Relaxed structures from a DFT study of interstitial O near the interface of amorphous Al2O3 on amorphous InGaZn4O7

They can include metastable forms and reference structures, such as a clean host or a free molecule. Learned potentials proposed many of the starting structures, and made any amorphous part.

A periodic cell (Al52Ga11In11O156Zn44), relaxed in r2SCAN:
274
Lattice="11 0 0 0 11 0 0 0 25.5228" pbc="T T T"
Zn 0.253 1.271 0.107
Al 3.531 1.339 0.052
Zn 3.542 4.392 0.064
O 5.528 3.952 0.198
O 8.537 7.78 0.161
Al 10.66 4.585 0.374
Zn 2.232 6.972 0.363
Zn 10.492 7.901 0.442
Zn 5.058 8.605 0.365
Ga 6.532 0.47 0.537
O 6.962 9.723 0.581
In 7.544 5.837 0.676
O 3.179 8.864 0.77
O 2.985 5.619 1.447
O 5.997 7.21 1.44
O 3.974 1.849 1.694
Zn 8.716 2.329 1.683
O 6.938 1.391 2.048
O 10.524 1.573 2.023
O 7.768 4.001 2.13
O 0.873 7.623 2.097
In 7.757 8.477 2.123
O 10.83 4.505 2.177
In 5.715 3.224 2.279
Zn 4.456 6.525 2.399
Zn 1.347 5.723 2.591
O 8.681 6.623 2.557
Zn 2.38 8.898 2.627
Zn 10.797 10.887 2.875
O 9.564 9.382 2.972
Ga 3.087 0.96 3.075
O 1.74 10.668 3.106
Zn 0.407 2.82 3.232
O 4.864 4.888 3.347
Zn 10.509 7.712 3.552
O 3.816 7.929 3.63
In 8.98 4.861 3.663
O 6.978 9.622 3.652
O 4.47 0.019 3.828
Zn 6.376 0.662 3.847
O 2.231 2.448 3.846
O 5.624 2.527 4.356
Zn 5.29 8.984 4.443
O 1.957 5.49 4.459
Ga 8.683 10.03 4.621
In 3.428 3.891 4.711
O 10.236 3.398 4.754
Zn 5.77 5.764 4.837
O 10.325 0.148 4.859
O 0.944 8.382 4.874
O 9.977 6.337 5.045
Zn 2.628 7.327 5.088
O 7.597 5.047 5.299
Zn 1.066 10.32 5.28
O 7.712 0.458 5.364
O 6.372 7.407 5.563
Zn 4.347 0.547 5.703
In 0.396 4.856 5.784
O 8.934 8.659 5.826
Zn 9.486 1.587 5.935
Ga 8.145 6.886 5.933
O 4.696 4.662 6.109
O 2.501 0.271 6.202
In 6.513 3.255 6.179
O 5.092 9.775 6.215
In 10.768 7.971 6.629
O 1.883 3.614 6.668
O 3.302 7.737 6.842
Zn 6.685 10.812 6.914
O 5.443 1.483 7.037
Zn 1.577 1.679 7.029
O 8.251 2.481 7.154
Zn 5.399 8.166 7.251
Zn 2.89 9.616 7.409
O 0.608 6.19 7.451
O 0.823 9.529 7.451
O 10.767 1.514 7.607
O 8.773 6.906 7.749
Zn 4.724 5.122 7.994
O 6.296 4.05 8.212
Zn 2.39 6.81 8.234
O 6.792 9.618 8.425
Ga 2.019 3.853 8.534
O 5.628 6.77 8.541
Zn 4.279 1.203 8.571
Zn 9.749 2.888 8.552
Zn 0.094 10.863 8.636
Zn 7.032 2.356 8.787
O 2.609 2.138 8.9
Zn 7.336 5.639 8.859
O 3.893 10.318 8.932
Zn 10.274 5.741 8.958
O 3.158 5.143 9.138
In 8.38 8.521 9.183
O 8.828 4.484 9.348
O 0.436 4.028 9.419
O 9.56 10.159 9.685
O 5.726 1.404 9.931
O 2.376 7.747 9.858
O 8.596 2.053 10.07
Zn 5.72 10.234 10.066
O 10.444 7.171 10.254
O 1.198 10.986 10.258
O 7.549 7.079 10.433
Zn 5.545 7.288 10.401
In 2.871 9.622 10.69
Ga 8.589 0.382 10.814
In 2.17 1.714 10.985
Ga 8.444 3.689 11.104
Ga 1.09 7.28 11.055
Zn 3.481 5.124 11.224
O 6.62 3.918 11.333
O 4.787 8.85 11.251
O 7.218 10.337 11.319
Ga 5.433 2.484 11.381
Zn 0.429 4.41 11.381
Zn 10.816 10.008 11.413
O 3.731 3.202 11.529
Zn 8.994 6.952 11.748
O 3.511 0.326 11.81
O 9.626 4.949 11.841
O 4.951 6.15 11.943
O 1.715 5.784 12.041
O 1.209 8.825 12.047
O 9.79 0.432 12.191
O 0.737 2.671 12.161
O 9.409 8.653 12.65
Zn 6.479 5.309 12.762
O 8.456 2.647 12.868
Zn 4.739 7.849 12.981
Zn 7.748 9.582 13.016
O 5.65 1.624 13.114
Ga 10.188 1.997 13.133
Al 4.139 0.533 13.414
O 8.005 6.23 13.605
Zn 0.02 8.583 13.687
Zn 9.668 5.28 13.794
O 3.013 7.529 13.874
Zn 4.304 3.272 14.024
Al 2.004 6.072 14.018
Ga 7.113 2.43 14.1
Zn 1.578 2.677 14.145
O 6.344 8.32 14.101
O 2.713 4.424 14.217
O 0.218 6.664 14.217
O 3.205 1.662 14.284
O 6.176 4.075 14.318
O 4.231 9.979 14.328
O 0.211 1.241 14.411
O 10.508 3.714 14.388
O 7.202 10.64 14.589
O 1.242 9.618 14.834
Al 2.862 8.915 14.94
Al 7.57 7.307 14.965
Al 5.79 9.756 15.25
Al 0.365 10.989 15.548
O 7.795 1.893 15.746
O 9.054 7.801 15.828
O 9.706 10.41 15.934
Al 8.126 0.185 15.957
Al 5.881 4.768 16.043
O 4.334 5.687 15.996
O 1.813 6.004 15.982
Al 0.171 6.703 16.046
O 4.577 3.241 16.136
Al 10.738 3.756 16.108
Al 2.953 4.422 16.131
O 1.477 3.244 16.248
O 6.813 6.367 16.226
O 5.308 0.154 16.549
O 10.089 5.403 16.581
O 3.184 8.405 16.587
O 6.388 8.904 16.695
Al 9.724 8.955 16.949
O 7.379 4.144 16.967
O 0.891 0.515 17.062
Al 4.815 1.781 17.092
O 0.326 8.185 17.06
O 9.836 2.837 17.243
Al 3.487 6.479 17.392
Al 1.594 1.986 17.522
Al 7.938 2.519 17.521
Al 8.515 5.375 17.522
O 7.722 0.037 17.703
Al 6.392 7.455 17.788
Al 1.917 8.643 17.826
O 3.264 1.534 17.93
O 3.051 4.71 17.92
Al 6.063 10.257 17.977
O 6.142 2.331 18.194
O 5.003 6.532 18.424
O 7.752 6.599 18.568
O 2.4 7.178 18.619
O 9.444 9.414 18.642
O 2.219 10.025 18.838
O 1.074 2.928 18.919
O 8.75 1.902 19.109
Al 10.173 3.069 19.097
O 9.146 4.57 19.074
O 5.906 8.816 19.05
Al 8.907 0.132 19.222
O 5.069 0.156 19.329
Al 3.307 0.352 19.254
Al 2.488 4.168 19.472
Al 5.731 3.072 19.723
Al 9.975 8.477 20.027
O 3.93 3.084 20.103
O 6.439 4.672 20.055
O 1.116 5.271 20.074
Al 8.165 5.606 20.145
Al 5.168 5.904 20.068
O 0.701 8.399 20.118
O 10.645 0.24 20.227
Al 1.99 6.944 20.328
Al 1.15 10.134 20.4
O 9.328 6.964 20.453
Al 4.965 8.612 20.538
O 7.696 10.738 20.502
O 3.546 5.559 20.637
O 2.391 0.432 20.78
Al 6.06 0.309 20.891
O 10.509 3.03 20.935
O 3.241 8.31 20.968
O 5.916 2.071 21.176
O 5.812 7.147 21.17
Al 0.561 4.342 21.438
Al 10.699 1.417 21.637
O 9.503 9.157 21.61
O 5.183 9.946 21.631
Al 4.21 2.649 21.857
O 8.357 5.544 22.031
O 2.182 3.738 22.067
O 1.792 6.623 22.144
Al 9.001 7.29 22.173
Al 8.36 10.421 22.172
O 0.902 10.066 22.345
O 9.129 1.112 22.374
Al 3.259 5.34 22.516
Al 2.289 0.329 22.574
O 3.915 1.142 22.742
Al 2.918 8.072 22.746
O 6.732 0.28 22.841
O 4.698 4.1 22.818
O 0.993 1.616 22.943
O 10.776 4.79 22.982
O 7.596 7.965 22.965
Al 5.937 7.241 23.06
Al 7.725 1.713 23.216
O 4.173 6.849 23.156
O 10.398 7.479 23.278
O 7.506 3.429 23.39
Al 8.947 4.596 23.365
Al 10.579 9.297 23.362
Al 4.986 10.545 23.357
O 3.196 9.854 23.486
Al 0.788 6.349 23.672
Al 1.624 3.264 23.812
O 8.928 9.947 23.848
Al 6.006 4.27 24.013
O 2.265 5.102 24.102
O 5.721 8.883 24.083
O 6.503 5.929 24.208
O 1.891 7.877 24.229
Al 7.671 8.899 24.538
O 3.056 2.75 24.731
O 7.82 1.236 24.922
Al 2.064 9.596 25.018
O 4.983 0.416 25.06
O 9.058 4.803 25.133
O 0.238 9.544 25.081
O 0.445 3.191 25.183
O 9.095 1.8 25.375
O 0.329 6.154 25.449
O 2.061 0.354 25.495

A periodic cell (Al52Ga11In11O156Zn44), relaxed in r2SCAN:
274
Lattice="11 0 0 0 11 0 0 0 25.5228" pbc="T T T"
O 2.169 0.328 0.023
Zn 3.426 4.402 0.002
Al 3.605 1.384 0.064
O 8.566 7.762 0.143
Zn 0.571 1.363 0.235
Al 10.642 4.58 0.373
Zn 2.236 7.011 0.427
Zn 10.518 7.897 0.414
Zn 5.053 8.671 0.356
Ga 6.593 0.473 0.483
In 7.477 5.851 0.532
O 6.993 9.706 0.573
O 6.264 4.03 0.766
O 3.179 8.861 0.787
O 5.937 7.235 1.346
O 3.026 5.594 1.424
Zn 8.617 2.095 1.579
O 3.974 1.908 1.718
O 10.485 1.48 1.878
O 6.782 1.174 2.15
O 0.921 7.585 2.107
In 7.748 8.361 2.106
O 10.88 4.458 2.154
Zn 4.539 6.429 2.395
O 8.402 6.363 2.43
In 5.791 3.052 2.621
Zn 1.392 5.655 2.59
O 7.905 3.445 2.699
Zn 2.459 8.901 2.661
Zn 10.775 10.817 2.821
O 9.573 9.266 2.977
Ga 3.078 0.959 3.066
O 1.719 10.653 3.087
Zn 0.337 2.761 3.202
O 4.909 4.847 3.445
Zn 10.665 7.732 3.62
O 3.845 7.847 3.629
In 8.973 4.815 3.726
O 7.003 9.407 3.71
Zn 6.354 0.327 3.804
O 2.178 2.431 3.822
O 4.421 10.916 3.78
O 1.982 5.475 4.462
Zn 5.26 8.891 4.52
O 5.271 2.429 4.625
Ga 8.707 9.961 4.63
O 10.317 0.128 4.805
O 10.298 3.364 4.803
In 3.416 3.839 4.781
Zn 5.757 5.786 4.928
O 1.02 8.402 4.917
O 9.992 6.337 4.957
Zn 2.674 7.277 5.108
O 7.676 0.378 5.318
Zn 1.113 10.375 5.258
O 7.601 5.064 5.404
Zn 4.431 0.688 5.643
O 6.382 7.419 5.662
In 0.417 4.866 5.777
Zn 9.49 1.606 5.873
O 8.988 8.638 5.876
Ga 8.16 6.882 5.991
O 2.57 0.353 6.151
O 4.672 4.698 6.183
O 5.035 9.815 6.226
In 6.477 3.284 6.253
O 1.911 3.627 6.675
In 10.833 8.024 6.674
O 3.34 7.736 6.851
Zn 6.686 10.791 6.918
Zn 1.575 1.692 7.008
O 8.241 2.456 7.113
O 5.533 1.456 7.168
Zn 5.432 8.198 7.317
Zn 3.005 9.67 7.31
O 0.621 6.212 7.433
O 0.897 9.61 7.412
O 10.766 1.529 7.576
O 8.795 6.897 7.79
Zn 4.725 5.124 8.059
Zn 2.424 6.826 8.239
O 6.286 4.026 8.287
O 6.783 9.567 8.411
Zn 9.713 2.886 8.507
Ga 2.023 3.859 8.543
Zn 4.263 1.191 8.603
O 5.63 6.764 8.588
Zn 0.12 10.892 8.622
Zn 6.991 2.278 8.768
O 2.609 2.145 8.915
Zn 7.329 5.629 8.897
Zn 10.269 5.745 8.945
O 3.904 10.305 8.938
O 3.142 5.152 9.176
In 8.385 8.515 9.226
O 8.832 4.473 9.338
O 0.43 4.043 9.401
O 9.58 10.165 9.651
O 2.357 7.757 9.859
O 5.709 1.371 9.987
O 8.571 2.041 10.043
Zn 5.711 10.226 10.069
O 10.432 7.177 10.249
O 1.196 0.002 10.257
Zn 5.545 7.293 10.434
O 7.546 7.066 10.462
In 2.863 9.629 10.681
Ga 8.595 0.373 10.785
In 2.167 1.724 10.997
Ga 8.434 3.681 11.083
Ga 1.075 7.29 11.054
Zn 3.466 5.132 11.244
O 6.617 3.926 11.339
O 4.776 8.858 11.266
O 7.259 10.266 11.263
Ga 5.431 2.494 11.394
Zn 0.414 4.418 11.359
Zn 10.821 10.025 11.401
O 3.73 3.211 11.564
O 3.487 0.327 11.823
O 9.611 4.943 11.832
Zn 8.998 6.95 11.762
O 1.693 5.794 12.04
O 4.938 6.151 11.966
O 1.201 8.837 12.043
O 9.78 0.44 12.174
O 0.727 2.686 12.154
O 9.407 8.66 12.647
Zn 6.482 5.319 12.759
O 8.445 2.645 12.857
Zn 4.726 7.854 12.991
Zn 7.747 9.586 13.005
O 5.645 1.623 13.122
Ga 10.178 2.004 13.121
Al 4.125 0.548 13.418
O 8.004 6.239 13.606
Zn 0.015 8.606 13.681
Zn 9.661 5.28 13.783
O 2.991 7.547 13.862
Zn 4.29 3.295 14.001
Al 1.979 6.091 14.003
Ga 7.105 2.44 14.095
Zn 1.567 2.691 14.139
O 6.341 8.328 14.093
O 2.699 4.446 14.203
O 0.192 6.681 14.201
O 3.198 1.681 14.292
O 6.17 4.085 14.311
O 4.222 9.99 14.321
O 0.205 1.244 14.391
O 10.497 3.717 14.379
O 7.205 10.645 14.577
O 1.231 9.635 14.836
Al 2.85 8.932 14.927
Al 7.569 7.32 14.959
Al 5.785 9.767 15.229
Al 0.349 0.006 15.544
O 7.781 1.901 15.742
O 9.045 7.822 15.833
O 9.694 10.426 15.936
Al 8.113 0.195 15.953
Al 5.868 4.787 16.03
O 4.328 5.722 15.97
O 1.792 6.034 15.957
Al 0.146 6.729 16.029
O 4.565 3.273 16.126
Al 10.728 3.779 16.097
Al 2.942 4.458 16.106
O 1.467 3.27 16.231
O 6.82 6.378 16.223
O 5.312 0.175 16.521
O 10.073 5.423 16.565
O 3.176 8.427 16.575
O 6.361 8.913 16.68
O 7.361 4.158 16.964
Al 9.711 8.976 16.96
O 0.862 0.547 17.057
Al 4.805 1.799 17.061
O 0.311 8.205 17.054
O 9.82 2.864 17.227
Al 3.484 6.521 17.368
Al 1.584 2.012 17.502
Al 7.924 2.536 17.508
Al 8.501 5.392 17.507
O 7.712 0.037 17.703
Al 6.399 7.475 17.781
Al 1.9 8.667 17.805
O 3.252 1.536 17.892
O 3.033 4.758 17.883
Al 6.053 10.263 17.95
O 6.127 2.34 18.177
O 4.999 6.569 18.402
O 7.753 6.617 18.561
O 2.397 7.215 18.603
O 9.438 9.438 18.657
O 2.184 10.048 18.818
O 1.059 2.961 18.894
O 8.743 1.917 19.087
Al 10.157 3.085 19.077
O 9.139 4.591 19.066
O 5.951 8.839 19.055
Al 8.905 0.154 19.224
Al 3.291 0.36 19.217
O 5.049 0.138 19.294
Al 2.463 4.212 19.425
Al 5.692 3.114 19.685
O 3.884 3.124 20.016
O 6.418 4.705 20.044
O 1.097 5.31 20.044
Al 5.157 5.953 20.049
Al 8.162 5.63 20.135
O 0.693 8.419 20.126
Al 9.965 8.513 20.053
O 10.639 0.258 20.241
Al 1.992 6.981 20.309
Al 1.152 10.152 20.4
O 9.306 7.001 20.463
Al 5 8.674 20.545
O 7.719 10.824 20.547
O 3.523 5.615 20.587
O 2.412 0.446 20.765
Al 6.063 0.367 20.824
O 10.493 3.034 20.917
O 3.271 8.371 20.962
O 5.821 2.079 21.11
O 5.82 7.184 21.16
Al 0.552 4.352 21.384
Al 10.702 1.432 21.646
O 9.489 9.194 21.639
O 5.269 10.013 21.644
Al 4.121 2.639 21.762
O 2.174 3.732 21.995
O 8.371 5.537 22.024
O 1.797 6.661 22.12
Al 9.003 7.296 22.19
Al 8.367 10.492 22.218
O 0.925 10.067 22.337
O 9.214 1.12 22.525
Al 3.248 5.362 22.451
Al 2.312 0.327 22.564
O 4.668 4.118 22.631
O 3.909 1.173 22.747
Al 2.932 8.092 22.738
O 1.021 1.62 22.91
O 6.815 0.339 23.015
O 10.806 4.782 22.95
Al 5.926 7.266 23.047
O 7.605 7.948 22.999
O 4.171 6.848 23.121
O 7.596 3.357 23.317
Al 8.996 4.559 23.323
O 10.417 7.488 23.274
Al 10.59 9.315 23.362
Al 5.034 10.595 23.369
O 3.216 9.865 23.481
Al 7.908 1.641 23.596
Al 1.57 3.264 23.74
Al 6.07 4.243 23.663
Al 0.817 6.362 23.665
O 8.942 9.958 23.887
O 2.243 5.083 24.03
O 6.475 5.872 24.098
O 5.718 8.892 24.066
O 1.929 7.858 24.24
Al 7.68 8.904 24.549
O 2.931 2.726 24.747
Al 2.101 9.588 25.018
O 4.999 0.41 25.071
O 0.339 3.164 25.1
O 9.053 4.743 25.108
O 0.28 9.538 25.074
O 5.311 3.699 25.222
O 7.992 1.48 25.329
O 0.339 6.136 25.437

A periodic cell (Al52Ga11In11O156Zn44, charge -2), relaxed in r2SCAN:
274
Lattice="11 0 0 0 11 0 0 0 25.5228" pbc="T T T"
Zn 0.717 1.444 0.099
Zn 3.419 4.347 0.208
Zn 2.338 6.88 0.241
Ga 6.528 0.627 0.312
Al 10.51 4.657 0.334
O 8.541 7.707 0.261
Zn 5.043 8.912 0.372
O 5.443 4.474 0.487
Zn 10.497 7.858 0.51
O 7.091 9.826 0.51
In 7.292 5.779 0.814
O 3.088 8.801 0.764
Zn 8.631 2.201 1.391
O 5.85 7.387 1.367
O 3.915 1.8 1.495
O 2.874 5.632 1.544
O 10.513 1.556 1.792
O 6.808 1.315 2.042
O 7.764 3.829 2.108
In 7.658 8.512 2.083
In 5.648 3.131 2.19
O 10.694 4.553 2.161
O 0.717 7.629 2.195
Zn 4.433 6.534 2.343
Zn 1.222 5.751 2.575
Zn 2.3 8.856 2.561
O 8.182 6.53 2.686
Zn 10.647 10.88 2.687
Ga 3.044 0.972 2.866
O 9.483 9.357 2.988
O 1.642 10.684 2.954
Zn 0.31 2.813 3.114
O 4.887 4.907 3.317
In 8.883 4.797 3.615
O 3.733 7.922 3.622
O 2.169 2.451 3.709
Zn 10.49 7.79 3.683
O 6.905 9.595 3.689
Zn 6.28 0.596 3.752
O 4.338 10.995 3.764
O 5.405 2.493 4.366
O 1.905 5.487 4.447
Zn 5.175 9.004 4.397
In 3.43 3.881 4.576
Ga 8.618 10.045 4.61
O 10.2 3.372 4.718
O 10.27 0.195 4.755
Zn 5.774 5.777 4.793
O 9.91 6.349 4.995
O 0.941 8.466 4.951
Zn 1.091 10.44 4.976
Zn 2.593 7.3 5.083
O 7.638 0.478 5.333
O 7.564 4.994 5.327
Zn 4.261 0.61 5.609
O 6.368 7.396 5.593
In 0.347 4.856 5.736
O 8.934 8.691 5.842
Zn 9.419 1.612 5.872
Ga 8.147 6.876 5.892
In 6.414 3.253 6.147
O 4.624 4.68 6.064
O 2.406 0.248 6.157
O 4.978 9.789 6.186
O 1.783 3.586 6.66
In 10.769 8.053 6.678
O 3.275 7.704 6.843
Zn 6.583 10.822 6.857
O 5.357 1.481 7.014
Zn 1.487 1.665 6.981
O 8.184 2.481 7.132
Zn 5.346 8.152 7.199
Zn 2.864 9.619 7.348
O 0.557 6.199 7.417
O 10.69 1.471 7.598
O 8.737 6.904 7.738
O 0.874 9.386 7.742
Zn 4.661 5.156 7.931
O 6.221 4.053 8.2
Zn 2.317 6.835 8.243
O 6.729 9.655 8.398
Zn 9.689 2.879 8.518
Ga 1.966 3.84 8.505
O 5.597 6.777 8.534
Zn 4.222 1.2 8.553
Zn 0.076 10.863 8.656
Zn 6.981 2.363 8.756
Zn 7.287 5.635 8.813
O 2.549 2.123 8.888
Zn 10.236 5.743 8.922
O 3.85 10.316 8.919
O 3.109 5.125 9.112
In 8.306 8.535 9.114
O 8.781 4.49 9.333
O 0.386 4.022 9.404
O 9.506 10.146 9.684
O 5.685 1.417 9.915
O 2.456 7.664 9.929
O 8.553 2.059 10.064
Zn 5.68 10.254 10.058
O 10.466 7.126 10.264
O 1.161 10.993 10.297
O 7.53 7.108 10.416
Zn 5.512 7.297 10.387
In 2.837 9.616 10.665
Ga 8.553 0.384 10.803
In 2.161 1.716 10.98
Ga 8.422 3.697 11.089
Ga 1.102 7.253 11.068
Zn 3.473 5.135 11.183
O 4.77 8.863 11.249
O 7.166 10.377 11.338
Ga 5.414 2.491 11.374
O 6.605 3.921 11.351
Zn 0.403 4.417 11.356
Zn 10.769 9.979 11.4
O 3.714 3.209 11.505
Zn 8.988 6.96 11.71
O 3.506 0.322 11.798
O 9.601 4.949 11.838
O 4.942 6.153 11.943
O 1.188 8.816 12.031
O 0.723 2.682 12.145
O 1.709 5.761 12.067
O 9.763 0.431 12.176
O 9.395 8.658 12.638
Zn 6.475 5.324 12.772
O 8.461 2.663 12.886
Zn 4.734 7.863 12.975
Zn 7.728 9.588 13.009
O 5.646 1.637 13.117
Ga 10.187 1.992 13.108
Al 4.131 0.541 13.401
O 8.01 6.248 13.612
Zn 0.009 8.583 13.678
Zn 9.677 5.298 13.793
O 3.019 7.545 13.887
Al 2.017 6.077 14.022
Ga 7.119 2.43 14.116
Zn 1.573 2.716 14.131
Zn 4.323 3.264 14.056
O 6.34 8.327 14.104
O 2.751 4.44 14.229
O 0.232 6.686 14.236
O 3.189 1.676 14.256
O 6.189 4.082 14.328
O 4.233 10.001 14.332
O 0.207 1.261 14.395
O 10.561 3.754 14.383
O 7.217 10.634 14.606
O 1.237 9.632 14.794
Al 2.858 8.94 14.948
Al 7.58 7.33 14.973
Al 5.786 9.773 15.267
Al 0.377 0.003 15.522
O 7.788 1.889 15.769
O 9.05 7.855 15.841
O 9.727 10.441 15.947
Al 8.13 0.184 15.983
O 4.367 5.705 16.012
O 1.84 6.01 15.983
Al 10.779 3.777 16.108
Al 2.981 4.437 16.143
Al 5.907 4.773 16.057
Al 0.214 6.725 16.068
O 1.517 3.246 16.244
O 4.605 3.237 16.158
O 6.863 6.364 16.24
O 5.347 0.169 16.561
O 10.113 5.428 16.572
O 3.181 8.478 16.604
O 6.346 8.888 16.7
O 0.973 0.496 17.016
O 7.396 4.14 16.961
Al 9.754 8.987 16.968
Al 4.856 1.784 17.142
O 0.358 8.216 17.071
O 9.868 2.837 17.209
Al 3.524 6.491 17.423
Al 1.651 1.968 17.512
Al 7.968 2.535 17.546
Al 8.533 5.376 17.508
O 7.747 10.99 17.724
Al 6.443 7.46 17.812
O 3.086 4.727 17.922
Al 1.944 8.719 17.881
O 3.306 1.516 17.962
Al 6.083 10.248 18.001
O 6.178 2.328 18.249
O 5.045 6.551 18.442
O 7.789 6.578 18.584
O 2.418 7.211 18.61
O 9.51 9.427 18.668
O 1.113 2.915 18.89
O 2.223 10.095 18.927
O 9.178 4.537 19.022
O 8.815 1.881 19.078
Al 10.23 3.055 19.08
O 6.038 8.808 19.082
Al 8.953 0.124 19.268
O 5.096 0.117 19.351
Al 3.337 0.401 19.372
Al 2.558 4.167 19.486
Al 5.716 3.03 19.805
Al 10.044 8.47 20.047
O 3.909 3.022 20.093
O 6.484 4.62 20.063
O 1.19 5.265 20.055
Al 8.252 5.562 20.144
Al 5.253 5.887 20.079
O 0.774 8.437 20.197
O 10.675 0.258 20.305
Al 2.076 6.938 20.331
O 9.448 6.914 20.413
Al 1.196 10.182 20.539
O 3.638 5.511 20.613
Al 5.097 8.585 20.565
O 7.742 10.812 20.554
Al 6.099 0.315 20.926
O 10.548 3.048 20.892
O 3.383 8.252 20.923
O 2.489 0.434 20.956
O 5.782 2.002 21.236
O 5.947 7.11 21.176
Al 0.639 4.32 21.414
O 9.438 9.111 21.581
Al 10.676 1.481 21.697
O 5.306 9.926 21.655
Al 4.058 2.621 21.928
O 2.304 3.698 22.041
O 8.51 5.456 21.972
O 1.92 6.605 22.11
Al 9.115 7.235 22.149
Al 8.421 10.457 22.225
O 9.164 1.109 22.491
Al 3.353 5.289 22.545
O 0.89 10.107 22.46
Al 3.04 7.999 22.711
Al 2.237 0.37 22.851
O 4.657 4.011 22.899
O 6.828 0.215 23.029
O 3.858 1.198 23.05
O 0.942 1.726 22.952
O 0.146 4.733 23.025
O 4.28 6.775 23.135
Al 6.041 7.082 23.087
O 7.748 7.686 23.122
O 10.512 7.461 23.212
O 7.395 3.279 23.433
O 3.308 9.696 23.39
Al 5.095 10.313 23.415
Al 8.168 4.834 23.546
Al 10.631 9.253 23.458
Al 7.862 1.62 23.585
Al 0.865 6.324 23.634
Al 1.451 3.456 23.792
O 8.981 9.854 23.857
O 6.592 5.587 24.044
O 2.372 5.18 24.147
O 5.848 8.698 24.058
O 1.946 7.834 24.164
Al 5.819 3.813 24.256
Al 7.728 8.82 24.586
O 2.778 2.807 24.858
Al 2.114 9.51 24.935
O 2.168 0.328 24.974
O 5.56 2.171 24.957
Al 3.858 1.423 25.105
O 0.262 3.243 25.188
O 8.896 4.866 25.171
O 0.298 9.445 25.155
O 4.872 10.854 25.174
O 8.194 1.343 25.264
O 0.336 6.155 25.437
